Relaxed structures from a DFT study of Ge (Fd-3m); in biaxial tension in (111)

They can include metastable forms, forms that only their symmetry keeps from distorting, and reference structures, such as a clean host or a free molecule. Many lattices were held, and may come from another functional.

The crystal (Ge), relaxed in r2SCAN with its biaxial tensile strain held at 0.8% and its other strains free:
{"group": "R-3m", "cell": {"a": 4.049, "c": 9.813}, "sites": [["Ge", "6c", 0, 0, 0.1254]]}

The crystal (Ge), relaxed in r2SCAN with its biaxial tensile strain held at 2% and its other strains free:
{"group": "R-3m", "cell": {"a": 4.097, "c": 9.775}, "sites": [["Ge", "6c", 0, 0, 0.1261]]}

The crystal (Ge), relaxed in r2SCAN with its biaxial tensile strain held at 4% and its other strains free:
{"group": "R-3m", "cell": {"a": 4.178, "c": 9.714}, "sites": [["Ge", "6c", 0, 0, 0.1271]]}

The crystal (Ge), relaxed in r2SCAN with its biaxial tensile strain held at 6% and its other strains free:
{"group": "R-3m", "cell": {"a": 4.258, "c": 9.654}, "sites": [["Ge", "6c", 0, 0, 0.1281]]}

The crystal (Ge), relaxed in r2SCAN with its biaxial tensile strain held at 8% and its other strains free:
{"group": "R-3m", "cell": {"a": 4.338, "c": 9.586}, "sites": [["Ge", "6c", 0, 0, 0.1293]]}

The crystal (Ge), relaxed in r2SCAN with its biaxial tensile strain held at 10% and its other strains free:
{"group": "R-3m", "cell": {"a": 4.419, "c": 9.538}, "sites": [["Ge", "6c", 0, 0, 0.1301]]}

The crystal (Ge), relaxed in r2SCAN with its biaxial tensile strain held at 12% and its other strains free:
{"group": "R-3m", "cell": {"a": 4.499, "c": 9.485}, "sites": [["Ge", "6c", 0, 0, 0.1308]]}

The crystal (Ge), relaxed in r2SCAN with its biaxial tensile strain held at 14% and its other strains free:
{"group": "R-3m", "cell": {"a": 4.579, "c": 9.421}, "sites": [["Ge", "6c", 0, 0, 0.1318]]}

The crystal (Ge), relaxed in r2SCAN with its biaxial tensile strain held at 16% and its other strains free:
{"group": "R-3m", "cell": {"a": 4.66, "c": 9.367}, "sites": [["Ge", "6c", 0, 0, 0.1326]]}

The crystal (Ge), relaxed in r2SCAN with its biaxial tensile strain held at 20% and its other strains free:
{"group": "R-3m", "cell": {"a": 4.82, "c": 9.256}, "sites": [["Ge", "6c", 0, 0, 0.1339]]}

The crystal (Ge), relaxed in r2SCAN with its biaxial tensile strain held at 22% and its other strains free:
{"group": "R-3m", "cell": {"a": 4.901, "c": 9.179}, "sites": [["Ge", "6c", 0, 0, 0.1349]]}

The crystal (Ge), relaxed in r2SCAN with its biaxial tensile strain held at 24% and its other strains free:
{"group": "R-3m", "cell": {"a": 4.981, "c": 9.084}, "sites": [["Ge", "6c", 0, 0, 0.364]]}

The crystal (Ge), relaxed in r2SCAN with its biaxial tensile strain held at 18% and its other strains free:
{"group": "R-3m", "cell": {"a": 4.74, "c": 9.309}, "sites": [["Ge", "6c", 0, 0, 0.3667]]}

The crystal (Ge), relaxed in PBEsol with its biaxial tensile strain held at 0.8% and its other strains free:
{"group": "R-3m", "cell": {"a": 4.045, "c": 9.799}, "sites": [["Ge", "6c", 0, 0, 0.1255]]}

The crystal (Ge), relaxed in PBEsol with its biaxial tensile strain held at 2% and its other strains free:
{"group": "R-3m", "cell": {"a": 4.093, "c": 9.756}, "sites": [["Ge", "6c", 0, 0, 0.1262]]}

The crystal (Ge), relaxed in PBEsol with its biaxial tensile strain held at 4% and its other strains free:
{"group": "R-3m", "cell": {"a": 4.173, "c": 9.681}, "sites": [["Ge", "6c", 0, 0, 0.1275]]}

The crystal (Ge), relaxed in PBEsol with its biaxial tensile strain held at 6% and its other strains free:
{"group": "R-3m", "cell": {"a": 4.254, "c": 9.609}, "sites": [["Ge", "6c", 0, 0, 0.3713]]}

The crystal (Ge), relaxed in PBEsol with its biaxial tensile strain held at 8% and its other strains free:
{"group": "R-3m", "cell": {"a": 4.334, "c": 9.548}, "sites": [["Ge", "6c", 0, 0, 0.1297]]}

The crystal (Ge), relaxed in PBEsol with its biaxial tensile strain held at 10% and its other strains free:
{"group": "R-3m", "cell": {"a": 4.414, "c": 9.474}, "sites": [["Ge", "6c", 0, 0, 0.1309]]}

The crystal (Ge), relaxed in PBEsol with its biaxial tensile strain held at 12% and its other strains free:
{"group": "R-3m", "cell": {"a": 4.494, "c": 9.403}, "sites": [["Ge", "6c", 0, 0, 0.368]]}

The crystal (Ge), relaxed in PBEsol with its biaxial tensile strain held at 14% and its other strains free:
{"group": "R-3m", "cell": {"a": 4.575, "c": 9.345}, "sites": [["Ge", "6c", 0, 0, 0.1329]]}

The crystal (Ge), relaxed in PBEsol with its biaxial tensile strain held at 16% and its other strains free:
{"group": "R-3m", "cell": {"a": 4.655, "c": 9.267}, "sites": [["Ge", "6c", 0, 0, 0.134]]}

The crystal (Ge), relaxed in PBEsol with its biaxial tensile strain held at 18% and its other strains free:
{"group": "R-3m", "cell": {"a": 4.735, "c": 9.174}, "sites": [["Ge", "6c", 0, 0, 0.3646]]}

The crystal (Ge), relaxed in PBEsol with its biaxial tensile strain held at 22% and its other strains free:
{"group": "R-3m", "cell": {"a": 4.896, "c": 8.984}, "sites": [["Ge", "6c", 0, 0, 0.138]]}

The crystal (Ge), relaxed in PBEsol with its biaxial tensile strain held at 24% and its other strains free:
{"group": "R-3m", "cell": {"a": 4.976, "c": 8.778}, "sites": [["Ge", "6c", 0, 0, 0.359]]}

The crystal (Ge), relaxed in PBEsol with its biaxial tensile strain held at 20% and its other strains free:
{"group": "R-3m", "cell": {"a": 4.816, "c": 9.101}, "sites": [["Ge", "6c", 0, 0, 0.1364]]}

The crystal (Ge), relaxed in RPBE with its biaxial tensile strain held at 0.8% and its other strains free:
{"group": "R-3m", "cell": {"a": 4.147, "c": 10.049}, "sites": [["Ge", "6c", 0, 0, 0.1254]]}

The crystal (Ge), relaxed in RPBE with its biaxial tensile strain held at 2% and its other strains free:
{"group": "R-3m", "cell": {"a": 4.196, "c": 10.013}, "sites": [["Ge", "6c", 0, 0, 0.3739]]}

The crystal (Ge), relaxed in RPBE with its biaxial tensile strain held at 4% and its other strains free:
{"group": "R-3m", "cell": {"a": 4.279, "c": 9.952}, "sites": [["Ge", "6c", 0, 0, 0.1271]]}

The crystal (Ge), relaxed in RPBE with its biaxial tensile strain held at 6% and its other strains free:
{"group": "R-3m", "cell": {"a": 4.361, "c": 9.89}, "sites": [["Ge", "6c", 0, 0, 0.1281]]}

The crystal (Ge), relaxed in RPBE with its biaxial tensile strain held at 8% and its other strains free:
{"group": "R-3m", "cell": {"a": 4.443, "c": 9.839}, "sites": [["Ge", "6c", 0, 0, 0.129]]}

The crystal (Ge), relaxed in RPBE with its biaxial tensile strain held at 10% and its other strains free:
{"group": "R-3m", "cell": {"a": 4.525, "c": 9.786}, "sites": [["Ge", "6c", 0, 0, 0.1298]]}

The crystal (Ge), relaxed in RPBE with its biaxial tensile strain held at 12% and its other strains free:
{"group": "R-3m", "cell": {"a": 4.608, "c": 9.729}, "sites": [["Ge", "6c", 0, 0, 0.1307]]}

The crystal (Ge), relaxed in RPBE with its biaxial tensile strain held at 14% and its other strains free:
{"group": "R-3m", "cell": {"a": 4.69, "c": 9.67}, "sites": [["Ge", "6c", 0, 0, 0.1315]]}

The crystal (Ge), relaxed in RPBE with its biaxial tensile strain held at 16% and its other strains free:
{"group": "R-3m", "cell": {"a": 4.772, "c": 9.628}, "sites": [["Ge", "6c", 0, 0, 0.1321]]}

The crystal (Ge), relaxed in RPBE with its biaxial tensile strain held at 20% and its other strains free:
{"group": "R-3m", "cell": {"a": 4.937, "c": 9.505}, "sites": [["Ge", "6c", 0, 0, 0.3665]]}

The crystal (Ge), relaxed in RPBE with its biaxial tensile strain held at 22% and its other strains free:
{"group": "R-3m", "cell": {"a": 5.019, "c": 9.43}, "sites": [["Ge", "6c", 0, 0, 0.3657]]}

The crystal (Ge), relaxed in RPBE with its biaxial tensile strain held at 24% and its other strains free:
{"group": "R-3m", "cell": {"a": 5.101, "c": 9.349}, "sites": [["Ge", "6c", 0, 0, 0.1351]]}

The crystal (Ge), relaxed in RPBE with its biaxial tensile strain held at 18% and its other strains free:
{"group": "R-3m", "cell": {"a": 4.854, "c": 9.568}, "sites": [["Ge", "6c", 0, 0, 0.1328]]}
